Relaxed structures from a DFT study of an N vacancy near the interface of SiO2 on GaN(1-100)

They can include metastable forms and reference structures, such as a clean host or a free molecule. Learned potentials proposed many of the starting structures, and made any amorphous part.

A periodic cell (Ga80H4N79O70Si35, charge -2, net moment 1 μB), relaxed in HSE06:
268
Lattice="12.7344 0 0 0 10.3688 0 -0.7418 0.9081 25.2844" pbc="T T T"
N 10.881 4.641 0.427
Ga 10.957 2.653 0.624
N 4.563 4.872 0.635
N 4.724 10.025 0.64
Ga 1.435 2.807 0.652
N 7.698 4.597 0.703
N 1.361 4.76 0.679
Ga 10.882 7.893 0.694
Ga 7.713 8.021 0.682
Ga 4.507 8.092 0.744
N 10.811 9.839 0.675
Ga 4.628 2.916 0.815
Ga 1.184 8.236 0.772
N 7.732 9.993 0.864
Ga 7.767 2.684 0.954
Ga 2.951 0.338 1.318
N 12.587 2.064 1.55
Ga 12.449 5.372 1.507
Ga 12.611 10.373 1.503
Ga 9.325 5.332 1.556
Ga 2.924 5.533 1.569
N 9.281 7.278 1.634
N 2.865 7.484 1.627
Ga 9.357 0.195 1.74
N 3.022 2.298 1.656
Ga 6.156 5.446 1.653
N 12.426 7.274 1.676
N 6.121 7.386 1.656
Ga 6.153 0.263 1.768
N 9.435 2.138 1.751
N 6.147 2.204 1.83
N 2.945 10.025 3.307
Ga 12.525 2.75 3.391
N 12.489 4.719 3.369
N 2.954 4.829 3.409
N 9.33 4.754 3.426
Ga 2.915 8.069 3.447
Ga 9.375 2.804 3.537
Ga 2.967 2.86 3.469
N 6.137 4.804 3.485
Ga 9.321 7.947 3.47
Ga 6.129 8.005 3.495
Ga 12.481 7.979 3.472
N 9.326 9.905 3.536
N 12.476 9.934 3.458
Ga 6.15 2.85 3.6
N 6.13 9.953 3.551
Ga 1.365 0.23 4.303
Ga 1.341 5.416 4.327
Ga 7.739 0.217 4.434
Ga 10.934 0.202 4.405
Ga 4.492 0.253 4.356
N 1.374 2.188 4.365
N 4.532 2.208 4.434
N 7.768 2.178 4.449
N 10.962 2.157 4.416
Ga 7.749 5.415 4.387
Ga 10.934 5.383 4.352
Ga 4.521 5.455 4.379
N 10.908 7.331 4.417
N 1.349 7.371 4.398
N 4.509 7.403 4.393
N 7.724 7.359 4.412
Ga 1.358 2.822 6.195
Ga 4.54 2.838 6.249
Ga 10.937 2.813 6.235
N 1.354 4.78 6.184
N 4.544 4.795 6.219
N 7.746 4.778 6.23
N 10.922 4.766 6.209
Ga 1.361 8.011 6.229
Ga 4.524 8.021 6.234
Ga 7.734 8.002 6.247
Ga 10.928 7.992 6.241
N 10.924 9.945 6.247
N 1.372 9.966 6.176
N 4.523 9.974 6.205
Ga 7.755 2.823 6.267
N 7.735 9.954 6.261
N 2.945 2.19 7.134
N 12.519 2.177 7.147
Ga 2.939 5.428 7.125
Ga 6.144 5.424 7.138
Ga 9.341 5.409 7.15
Ga 12.51 5.415 7.138
Ga -0.207 10.589 7.13
Ga 2.94 10.603 7.129
Ga 6.119 10.602 7.127
N 6.146 2.191 7.154
N 9.345 2.183 7.18
N 2.943 7.38 7.187
N 6.123 7.376 7.153
N 9.335 7.361 7.16
N 12.521 7.368 7.188
Ga 9.338 10.594 7.154
Ga -0.227 2.825 8.968
Ga 2.953 2.83 8.951
Ga 6.152 2.836 8.979
Ga 9.334 2.826 9.013
N -0.229 4.782 8.988
N 2.947 4.788 8.964
N 6.158 4.789 8.985
N 9.341 4.776 8.999
Ga -0.189 8.007 9.037
Ga 2.946 8.016 9.042
Ga 6.125 8.01 8.989
Ga 9.353 8.007 8.983
N -0.21 9.957 8.975
N 2.95 9.964 8.97
N 6.128 9.963 8.961
N 9.335 9.963 8.989
N 1.365 2.169 9.855
N 4.556 2.18 9.862
N 7.728 2.206 9.946
N 10.927 2.193 9.934
Ga 4.546 5.438 9.868
Ga 7.755 5.401 9.926
Ga 10.922 5.406 9.941
Ga 1.364 5.451 9.899
N 7.747 7.354 9.86
N 10.942 7.361 9.945
Ga 1.374 10.572 9.916
Ga 4.538 10.587 9.89
Ga 7.719 10.618 9.857
Ga 10.939 10.6 9.888
N 4.54 7.387 9.979
N 1.389 7.394 10.067
Ga 1.373 2.868 11.625
Ga 7.763 8.03 11.639
Ga 4.548 2.845 11.654
N 1.356 4.83 11.716
N 4.556 4.802 11.679
N 10.944 9.95 11.712
N 4.529 9.959 11.719
N 7.71 9.976 11.664
Ga 7.706 2.833 11.8
Ga 10.938 2.846 11.763
N 7.782 4.776 11.799
N 10.899 4.796 11.807
Ga 4.561 8.02 11.844
Ga 10.955 8.001 11.761
N 1.382 9.932 11.752
Ga 1.415 8.006 11.999
N 2.946 2.226 12.519
N -0.169 2.145 12.613
N 9.332 2.144 12.629
Ga 6.14 5.375 12.646
N 6.247 7.333 12.621
N 9.317 7.424 12.65
Ga 9.319 10.58 12.566
N 6.087 2.139 12.726
Ga -0.216 5.37 12.739
Ga 2.979 5.428 12.653
Ga -0.207 10.542 12.675
Ga 6.127 10.543 12.652
Ga 2.957 10.61 12.705
Ga 9.336 5.442 12.808
N -0.249 7.325 12.915
N 3.123 7.379 13.151
H 9.359 2.411 13.612
Si 0.039 2.766 14.233
Si 2.893 2.866 14.152
O 2.881 4.449 14.151
O 5.988 4.407 14.184
Si 9.223 8.19 14.245
O 6.097 9.543 14.185
O 9.172 9.783 14.175
H 2.899 10.278 14.193
Si 5.753 2.838 14.322
O -0.19 4.344 14.25
Si 6.381 7.974 14.255
O -0.237 9.625 14.265
Si 12.148 8.087 14.509
O 9.439 5.06 14.606
O 1.507 2.308 14.782
O 4.27 2.361 14.821
Si 3.66 7.494 14.91
O 7.839 7.623 14.897
O 10.605 7.766 14.946
O 5.239 7.095 14.986
O 11.655 1.946 15.063
O 6.669 2.166 15.443
O 3.715 8.915 15.745
O 0.164 7.424 15.774
O 2.876 6.455 15.867
Si 9.345 4.736 16.171
O 7.892 4.152 16.541
Si 11.364 2.326 16.595
O 10.376 3.568 16.603
Si 7.25 2.721 16.834
O 8.223 1.506 17.195
O 0.02 2.747 17.283
O 9.595 5.892 17.275
Si 3.921 9.146 17.349
O 10.764 1.063 17.398
Si 0.114 7.586 17.393
Si 2.793 6.407 17.488
O 0.457 9.141 17.66
O 2.837 10.292 17.726
O 1.246 6.558 17.933
O 3.613 7.697 18.019
O 6.252 2.973 18.061
O 5.314 9.577 18.083
Si 9.37 1.113 18.215
O 3.434 5.086 18.153
O 11.492 7.289 18.195
Si 10.123 6.56 18.64
Si 1.48 9.993 18.556
Si 0.437 2.518 18.821
O 9.069 10.063 18.842
O 0.812 0.979 19.069
O 1.663 3.463 19.112
O 8.967 7.556 19.162
O 9.449 2.266 19.345
O 4.158 2.836 19.449
Si 3.108 4.045 19.358
Si 5.743 2.58 19.533
Si 5.672 9.857 19.668
O 6.064 1.042 19.837
O 11.974 2.963 19.786
O 1.883 9.078 19.795
O 10.434 5.627 19.949
Si 8.622 8.942 19.893
O 7.01 9.036 20.127
Si 10.619 2.424 20.456
O 4.371 9.59 20.61
O 6.43 3.437 20.723
O 3.09 4.747 20.796
O 10.922 0.957 21.01
O 3.341 7.29 20.999
Si 2.959 8.837 20.957
O 8.168 5.355 21.171
O 5.473 5.814 21.206
O 9.552 9.108 21.227
Si 9.768 5.108 21.345
O 10.094 3.528 21.495
Si 6.695 4.8 21.548
Si 3.883 5.908 21.553
Si 10.815 9.948 21.845
O -0.518 9.128 21.856
O 2.133 9.218 22.274
O 10.364 5.775 22.718
Si 0.674 9.421 22.964
O 3.502 5.764 23.121
O 6.68 4.663 23.16
O 2.924 1.208 23.43
O 10.654 10.413 23.366
O 0.495 10.994 23.365
O 5.61 11.172 23.75
O 8.316 11.013 23.784
O 8.274 6.551 23.942
Si 9.877 6.426 24.14
O 5.639 6.8 24.118
Si 1.503 1.563 24.207
O 0.955 3.082 24.237
Si 9.821 0.999 24.331
Si 6.896 5.825 24.265
O 0.563 8.564 24.312
Si 4.22 1.399 24.36
O 10.172 2.557 24.379
Si 4.048 6.618 24.375
O 10.42 7.889 24.405
Si 6.996 1.193 24.514
O 3.496 8.097 24.473
H 7.037 8.719 24.452
O 4.311 2.982 24.571
O 7.173 2.757 24.662
H 0.622 6.026 25.007

A periodic cell (Ga160H8N159O140Si70, charge +3), relaxed in HSE06:
537
Lattice="12.7344 10.3688 0 -12.7344 10.3688 0 -0.7418 0.9081 25.2844" pbc="T T T"
N -1.823 4.698 0.432
N -1.841 15.077 0.388
Ga -1.818 2.716 0.606
N 4.571 4.815 0.639
N 10.865 9.897 0.649
N -11.243 10.039 0.596
Ga -1.824 13.11 0.569
Ga 1.413 13.145 0.635
N 1.404 15.088 0.623
N 4.59 15.202 0.619
Ga 1.406 18.419 0.598
Ga 1.422 2.763 0.706
N -5.002 4.609 0.694
N 1.405 4.737 0.697
Ga -1.809 7.912 0.665
Ga -4.987 8.014 0.692
Ga 7.751 8.009 0.691
N -1.837 9.865 0.654
N 4.568 9.99 0.735
N -5.031 14.976 0.679
Ga -1.793 18.314 0.664
Ga 4.571 8.026 0.79
Ga -8.168 8.057 0.802
N -8.075 10.009 0.809
Ga -8.116 13.217 0.808
Ga 4.608 13.26 0.785
O 1.398 9.891 0.871
N -4.993 9.986 0.879
N 7.696 9.982 0.89
Ga -4.979 13.055 0.902
Ga 7.739 13.066 0.929
Ga 1.387 8.06 1.111
Ga -0.245 15.794 1.45
Ga -0.192 0.23 1.502
Ga -0.258 5.352 1.51
N -0.186 12.53 1.525
Ga -3.397 15.73 1.534
N -0.212 2.184 1.582
Ga -3.391 5.349 1.56
Ga 2.988 5.412 1.633
N -3.378 7.301 1.625
Ga -0.282 10.607 1.593
N 2.965 12.57 1.619
Ga 2.975 15.848 1.576
N -3.392 17.68 1.619
N -0.171 17.74 1.579
Ga -6.549 5.427 1.652
Ga 6.178 5.407 1.657
N -0.22 7.329 1.655
N -6.557 7.367 1.679
N 2.983 7.382 1.743
N 6.156 7.36 1.673
Ga -9.717 10.636 1.687
Ga -3.376 10.58 1.726
Ga 9.356 10.574 1.723
Ga 3.011 10.652 1.698
N -3.3 12.523 1.706
N 9.401 12.519 1.714
N -9.726 12.591 1.689
N 2.931 17.784 1.661
Ga -6.552 10.623 1.822
Ga 6.143 10.624 1.811
N -6.581 12.563 1.815
N 6.099 12.559 1.802
N -0.222 15.143 3.32
Ga -0.216 2.799 3.435
N -3.382 4.762 3.42
N -0.225 4.768 3.375
N -0.216 9.951 3.422
Ga -0.209 13.192 3.405
N -3.381 15.138 3.4
N 2.975 15.161 3.403
Ga -0.192 18.367 3.422
N -0.196 20.332 3.37
Ga -3.362 2.807 3.521
Ga 2.983 2.828 3.519
N 2.98 4.791 3.459
Ga -9.783 8.015 3.497
Ga -6.569 7.991 3.525
Ga -3.389 7.962 3.477
Ga -0.237 7.994 3.537
Ga 6.171 7.986 3.525
Ga 9.358 7.962 3.466
N -3.37 9.921 3.519
N 9.353 9.92 3.516
N -9.751 9.972 3.49
N 2.975 9.968 3.489
Ga -3.352 13.188 3.511
Ga 2.963 13.214 3.482
N -6.573 15.159 3.488
N 6.159 15.157 3.479
Ga 2.988 8.015 3.601
N -6.567 9.94 3.594
N 6.138 9.938 3.575
Ga -6.563 13.204 3.599
Ga 6.149 13.211 3.591
Ga -1.782 15.781 4.335
Ga 1.359 15.789 4.328
N -1.774 2.168 4.408
N 1.369 2.191 4.382
Ga -4.965 5.409 4.395
Ga -1.795 5.391 4.371
Ga 1.359 5.404 4.368
Ga 4.567 5.416 4.422
N -1.8 7.345 4.42
N -8.187 7.375 4.413
N -4.968 7.354 4.418
N 1.366 7.369 4.429
N 7.769 7.357 4.412
Ga -11.368 10.602 4.372
Ga -1.787 10.591 4.418
Ga 1.362 10.61 4.393
Ga 7.77 10.584 4.443
Ga 10.969 10.577 4.381
N -4.94 12.547 4.438
N -1.757 12.544 4.39
N 7.768 12.543 4.429
N 1.365 12.56 4.357
N 4.531 12.561 4.428
Ga -4.955 15.78 4.391
Ga 4.551 15.8 4.39
N -1.769 17.729 4.376
N 1.366 17.737 4.402
N 4.572 7.367 4.451
Ga -8.177 10.602 4.455
Ga -4.958 10.588 4.457
Ga 4.553 10.612 4.465
N -8.173 12.559 4.452
Ga -1.792 2.812 6.244
Ga 1.37 2.82 6.229
N -4.971 4.773 6.226
N -1.795 4.77 6.211
N 1.368 4.78 6.205
N 4.567 4.781 6.247
N -11.359 9.962 6.206
N -1.782 9.951 6.238
N 1.376 9.962 6.216
N 10.955 9.952 6.215
Ga -1.785 13.194 6.232
Ga 1.369 13.198 6.214
N -4.966 15.145 6.225
N -1.791 15.147 6.182
N 1.369 15.15 6.172
N 4.561 15.154 6.221
Ga -1.772 18.366 6.231
Ga 1.377 18.375 6.247
Ga -8.184 8.006 6.264
Ga -4.975 7.999 6.265
Ga -1.788 7.997 6.271
Ga 1.377 8.007 6.286
Ga 4.564 8.007 6.298
Ga 7.765 7.999 6.26
N -8.179 9.957 6.265
N -4.968 9.951 6.272
N 4.55 9.958 6.267
N 7.757 9.951 6.26
Ga -8.17 13.194 6.277
Ga -4.959 13.191 6.27
Ga 4.553 13.203 6.262
Ga 7.766 13.188 6.265
N -9.775 12.554 7.143
N -0.207 12.552 7.144
N 2.954 12.555 7.134
N 6.159 12.556 7.149
Ga -3.37 15.781 7.149
Ga -0.211 15.787 7.138
Ga 2.955 15.793 7.13
Ga 6.165 15.786 7.148
N -3.363 17.733 7.149
N -0.211 2.18 7.153
Ga -3.38 5.406 7.163
Ga -0.215 5.411 7.163
Ga 2.959 5.418 7.152
N -6.584 7.367 7.163
N -3.375 7.359 7.167
N -0.198 7.367 7.213
N 2.963 7.374 7.211
N 6.162 7.366 7.176
Ga -9.779 10.597 7.16
Ga -6.578 10.596 7.165
Ga -3.373 10.598 7.171
Ga -0.201 10.598 7.168
Ga 2.956 10.602 7.17
Ga 6.157 10.599 7.163
Ga 9.365 10.592 7.152
N 9.353 12.549 7.173
N -6.56 12.554 7.16
N -3.366 12.554 7.173
Ga -6.56 15.783 7.159
N -0.193 17.738 7.192
N 2.958 17.744 7.192
Ga -0.2 20.961 7.155
Ga -0.221 2.826 8.984
N -3.381 4.774 8.998
N -0.219 4.785 9
N 2.957 4.787 8.978
Ga -6.591 8.007 9.008
Ga -3.366 8.007 9
Ga 6.15 8.008 9.017
N -9.774 9.962 8.984
N -6.586 9.958 8.982
N -3.378 9.963 8.994
N -0.2 9.957 8.993
N 2.96 9.962 8.991
N 6.147 9.958 8.979
N 9.354 9.963 8.98
Ga -9.771 13.196 8.97
Ga -6.565 13.2 8.993
Ga -3.386 13.196 9.019
Ga -0.219 13.198 8.977
Ga 2.964 13.199 8.964
Ga 6.166 13.202 8.986
Ga 9.343 13.193 9.019
N -3.377 15.146 8.987
N -6.563 15.154 8.992
N -0.216 15.154 8.977
N 2.956 15.155 8.958
N 6.17 15.154 8.982
Ga -3.36 18.376 8.986
N -0.201 20.326 8.983
Ga -0.178 8.008 9.073
Ga 2.962 8.017 9.075
Ga -0.175 18.377 9.052
Ga 2.96 18.386 9.054
N -1.8 2.194 9.934
N 1.373 2.173 9.859
Ga -4.968 5.399 9.934
Ga 1.373 5.447 9.918
Ga 4.56 5.434 9.883
N -4.971 7.352 9.863
N 7.769 7.353 9.863
Ga -11.351 10.575 9.933
Ga -8.182 10.586 9.907
Ga -4.996 10.617 9.877
Ga -1.785 10.603 9.912
Ga 1.383 10.575 9.94
Ga 4.556 10.587 9.908
Ga 7.741 10.617 9.871
Ga 10.949 10.602 9.901
N -8.167 12.549 9.863
N 1.373 12.539 9.855
N 4.567 12.547 9.86
N -4.988 12.573 9.944
N -1.794 12.563 9.934
N 7.739 12.573 9.943
Ga -4.963 15.768 9.93
Ga -1.8 15.776 9.942
Ga 1.374 15.818 9.9
Ga 4.558 15.803 9.869
N -1.778 17.729 9.941
Ga -1.806 5.404 9.957
N -8.183 7.384 9.976
N -1.78 7.36 9.957
N 4.555 7.385 9.991
N 1.405 7.394 10.089
N 1.404 17.762 10.07
Ga 1.378 2.87 11.638
Ga -4.961 8.033 11.648
Ga 7.773 8.031 11.648
Ga 1.381 13.236 11.633
N 1.363 4.836 11.728
N 4.558 4.805 11.685
N -8.203 9.956 11.725
N -5.011 9.977 11.675
N -1.782 9.951 11.725
N 4.536 9.955 11.726
N 7.722 9.975 11.668
N 10.951 9.951 11.713
Ga -8.187 13.213 11.662
Ga 4.556 13.211 11.661
N 1.364 15.196 11.708
N 4.561 15.166 11.668
Ga -1.793 2.844 11.774
N -4.95 4.772 11.791
N -1.832 4.795 11.81
Ga -8.157 8.022 11.846
Ga -1.777 8.003 11.778
N -11.344 9.931 11.754
N 1.389 9.929 11.763
Ga -5.021 13.198 11.806
Ga -1.792 13.215 11.773
Ga 7.715 13.199 11.807
N -4.951 15.141 11.785
N -1.827 15.162 11.795
Ga -1.774 18.373 11.762
Ga 4.581 8.023 11.859
Ga 1.412 8.012 12.026
Ga 1.416 18.38 12.008
N -9.787 12.602 12.525
N 2.953 12.589 12.517
N -0.161 2.149 12.606
N -6.482 7.331 12.608
N 6.25 7.332 12.626
Ga -3.408 10.579 12.592
Ga 9.33 10.578 12.583
N -3.395 12.513 12.633
N -0.161 12.514 12.615
N 9.338 12.511 12.631
Ga -6.584 15.742 12.65
Ga 6.145 15.746 12.643
Ga 2.986 15.776 12.647
N -3.411 17.793 12.641
Ga 2.986 5.41 12.672
N -3.411 7.422 12.651
Ga -6.602 10.544 12.663
Ga -0.201 10.547 12.689
Ga 6.139 10.548 12.66
Ga -9.773 10.616 12.719
Ga 2.967 10.612 12.713
N -6.648 12.51 12.709
N 6.095 12.508 12.721
Ga -0.211 15.738 12.736
Ga -0.2 20.915 12.682
Ga -3.402 5.442 12.809
Ga -0.216 5.366 12.754
Ga -3.397 15.815 12.786
N -0.238 7.325 12.922
N -0.24 17.691 12.889
N 3.105 7.376 13.14
N 3.106 17.73 13.104
H -3.373 12.79 13.614
H 9.366 12.778 13.615
O 2.885 14.809 14.146
Si 0.033 2.762 14.238
O 2.871 4.456 14.177
O -6.639 9.534 14.182
O 6.089 9.549 14.188
O -3.55 9.772 14.189
O 9.172 9.773 14.18
H -9.846 10.277 14.201
H 2.899 10.269 14.195
Si 0.052 13.139 14.237
Si -9.848 13.237 14.168
Si 2.902 13.227 14.156
O -0.183 14.714 14.241
O -6.757 14.776 14.178
O 5.974 14.78 14.169
Si -3.507 18.55 14.248
O -0.2 4.341 14.256
Si -6.357 7.966 14.252
Si 6.382 7.982 14.262
Si -3.511 8.179 14.256
O -0.227 9.628 14.274
Si -6.989 13.206 14.31
Si 5.757 13.211 14.321
O -0.226 19.981 14.253
Si -0.587 8.092 14.514
Si -0.578 18.444 14.491
O -3.343 5.083 14.6
O -3.346 15.428 14.567
O 1.499 2.306 14.787
O -8.468 12.728 14.817
O 1.516 12.67 14.788
O 4.277 12.714 14.816
O -7.514 7.072 14.941
Si 3.636 7.507 14.912
O -4.901 7.614 14.893
O 7.837 7.618 14.892
O -2.122 7.751 14.946
Si 3.644 17.837 14.883
O -2.118 18.117 14.926
O -1.099 1.926 15.028
O 5.213 7.131 14.988
O -1.059 12.322 15.08
O -6.069 12.503 15.402
O 6.677 12.568 15.451
O -9.037 8.898 15.691
O 0.186 17.752 15.726
O 0.178 7.455 15.789
O 3.651 8.936 15.759
O 2.871 16.799 15.848
O 2.882 6.485 15.913
Si -3.457 15.122 16.133
Si -3.438 4.746 16.163
O -2.461 3.518 16.531
O -4.891 14.504 16.51
Si -1.445 2.299 16.552
O -4.909 4.23 16.569
Si -1.392 12.765 16.583
O -2.415 13.965 16.559
Si -5.489 13.052 16.793
Si 7.198 13.16 16.854
O -4.495 11.829 17.098
O -3.217 16.291 17.219
O -0.088 2.758 17.272
O -3.112 5.88 17.276
Si -8.825 9.148 17.292
Si 3.861 9.189 17.343
O 10.683 11.395 17.331
O 8.142 11.949 17.281
O -0.026 13.287 17.281
Si 0.104 17.948 17.34
Si 0.091 7.548 17.399
O -1.935 11.505 17.442
Si 2.756 6.438 17.527
Si 2.784 16.778 17.472
O 0.413 19.515 17.571
O 0.502 9.088 17.749
O -9.923 10.282 17.653
O 2.82 10.378 17.79
O 1.24 16.947 17.918
O 1.195 6.503 17.953
O -9.1 7.693 17.974
O -7.443 9.624 18.023
O -6.467 13.274 18.041
O 3.411 7.824 18.103
O 5.269 9.586 18.052
O 6.162 13.407 18.06
O -1.263 17.642 18.119
O 3.482 5.192 18.238
O -1.268 7.334 18.204
Si -3.381 11.512 18.172
Si 9.345 11.544 18.221
O 3.377 15.445 18.177
Si -11.288 9.982 18.466
Si 1.399 10.154 18.47
Si -2.624 6.565 18.64
Si -2.659 16.977 18.558
Si 0.442 2.51 18.768
Si 0.32 13.033 18.821
O 1.717 3.432 18.909
O -3.637 10.11 18.867
O 8.996 10.167 18.908
O -11.935 11.336 19.005
O 0.636 11.439 18.993
O -3.791 18.004 19.061
O -3.765 7.576 19.171
O -3.406 12.735 19.242
Si 3.098 4.049 19.333
O 9.548 12.726 19.306
O 1.593 13.848 19.253
Si 3.072 14.412 19.381
Si -6.968 12.957 19.527
Si 5.686 12.973 19.524
O 4.084 13.162 19.455
O -8.542 13.267 19.478
Si -7.104 9.876 19.611
Si 5.689 9.875 19.608
O 1.842 19.401 19.689
O 6.015 11.426 19.824
O -0.883 13.421 19.799
O -0.648 2.966 19.854
Si -4.165 8.965 19.855
Si 8.586 8.968 19.865
O -6.701 11.416 19.873
O -2.385 16.066 19.897
O -2.276 5.648 19.951
O 1.731 9.519 20.042
O -5.769 9.04 20.058
O 6.964 9.019 20.099
Si -2.042 2.435 20.447
Si -2.301 12.946 20.391
O -8.407 9.573 20.539
O 4.372 9.559 20.579
O -6.261 13.842 20.698
O 6.362 13.811 20.743
O 2.936 4.696 20.808
Si -9.807 8.791 20.835
O 3.197 7.233 20.909
O 3.141 15.058 20.852
O 3.327 17.614 20.906
Si 3.046 8.787 20.968
O 10.911 11.301 20.958
O -2.059 11.494 21.022
O -4.539 5.316 21.14
O 5.343 5.784 21.206
O 9.463 9.1 21.232
O -4.674 15.908 21.15
O 5.505 16.214 21.238
Si -2.938 5.092 21.329
O -3.303 9.165 21.259
Si -3.078 15.613 21.289
O -0.622 9.344 21.419
O -2.831 14.018 21.449
O -2.568 3.529 21.509
Si 3.761 5.843 21.533
Si 0.856 9.906 21.481
Si -6.09 15.216 21.519
Si 6.716 15.175 21.538
Si 3.908 16.286 21.532
Si -2.077 10.083 21.756
O -0.646 19.374 21.776
Si -1.985 20.302 21.795
O 0.774 11.467 22.009
O -10.645 9.148 22.157
O 2.069 9.152 22.253
O -2.369 5.793 22.715
O -2.434 16.232 22.67
Si 0.61 19.664 22.792
O 3.393 5.803 23.112
O -12.377 10.881 23.12
O -6.074 15.084 23.142
O 3.514 16.17 23.111
O 6.773 15.082 23.165
O 10.561 10.446 23.31
O -1.962 10.47 23.326
Si 1.45 12.12 23.296
O 2.768 11.302 23.541
O -4.4 11.001 23.822
O 8.24 11.062 23.829
O -10.056 11.289 23.839
O -7.232 11.088 23.875
O 5.458 11.07 23.86
O -4.415 6.663 23.993
O -4.498 17.004 23.956
Si -2.812 6.469 24.124
O -7.072 6.829 24.132
O 5.573 6.823 24.122
Si -2.888 16.876 24.093
O 0.823 13.219 24.17
Si -5.866 16.244 24.242
O 0.562 18.797 24.151
Si -5.789 5.884 24.256
Si -2.882 11.392 24.297
Si 9.776 11.412 24.29
Si -11.594 11.666 24.258
O -2.636 2.609 24.371
O 0.829 2.86 24.373
Si 3.994 6.591 24.383
O -2.149 7.902 24.398
O -2.529 12.949 24.357
Si 4.072 17.001 24.366
O -2.318 18.323 24.377
O -9.23 8.103 24.519
O 3.365 8.054 24.54
H -5.67 8.745 24.459
H 7.001 8.738 24.456
Si -5.782 11.526 24.514
Si 6.889 11.538 24.541
Si -8.642 11.672 24.487
Si 4.083 11.676 24.462
O -8.576 13.267 24.542
O 3.969 13.261 24.504
O -5.638 13.098 24.616
O 6.881 13.111 24.65
H 0.7 5.926 25.001
H 0.691 16.37 24.956
